Relaxed crystal structures

HfTa3N6 (P21/m), relaxed in r2SCAN:
{"group": "P2_1/m", "cell": {"a": 8.54, "b": 3.076, "c": 8.709, "beta": 107.98}, "sites": [["Hf", "2e", 0.0503, 0.25, 0.1915], ["Ta", "2e", 0.1679, 0.25, 0.5817], ["Ta", "2e", 0.4325, 0.25, 0.326], ["Ta", "2e", 0.685, 0.25, 0.0159], ["N", "2e", 0.1241, 0.25, 0.9635], ["N", "2e", 0.3986, 0.25, 0.5633], ["N", "2e", 0.474, 0.25, 0.1098], ["N", "2e", 0.7342, 0.25, 0.7685], ["N", "2e", 0.8006, 0.25, 0.2555], ["N", "2e", 0.921, 0.25, 0.5921]]}

Au2HfIn (Fm-3m), relaxed in PBEsol:
{"group": "Fm-3m", "cell": {"a": 6.693}, "sites": [["Au", "8c", 0.25, 0.25, 0.25], ["Hf", "4a", 0, 0, 0], ["In", "4b", 0.5, 0.5, 0.5]]}

Hf3ZnSi3 (C2/m), relaxed in r2SCAN:
{"group": "C2/m", "cell": {"a": 9.958, "b": 3.795, "c": 12.888, "beta": 108.7}, "sites": [["Hf", "4i", 0.0089, 0, 0.3751], ["Hf", "4i", 0.1159, 0, 0.9249], ["Hf", "4i", 0.2404, 0, 0.2249], ["Zn", "4i", 0.2742, 0, 0.6163], ["Si", "4i", 0.3713, 0, 0.4569], ["Si", "4i", 0.3878, 0, 0.9244], ["Si", "4i", 0.4841, 0, 0.7764]]}

LiHf3Si3 (C2/m), relaxed in r2SCAN:
{"group": "C2/m", "cell": {"a": 9.932, "b": 3.796, "c": 12.88, "beta": 110.01}, "sites": [["Hf", "4i", 0.0181, 0, 0.3776], ["Hf", "4i", 0.1111, 0, 0.9234], ["Hf", "4i", 0.2486, 0, 0.2258], ["Li", "4i", 0.2647, 0, 0.6021], ["Si", "4i", 0.3708, 0, 0.4519], ["Si", "4i", 0.3855, 0, 0.9234], ["Si", "4i", 0.4693, 0, 0.7702]]}
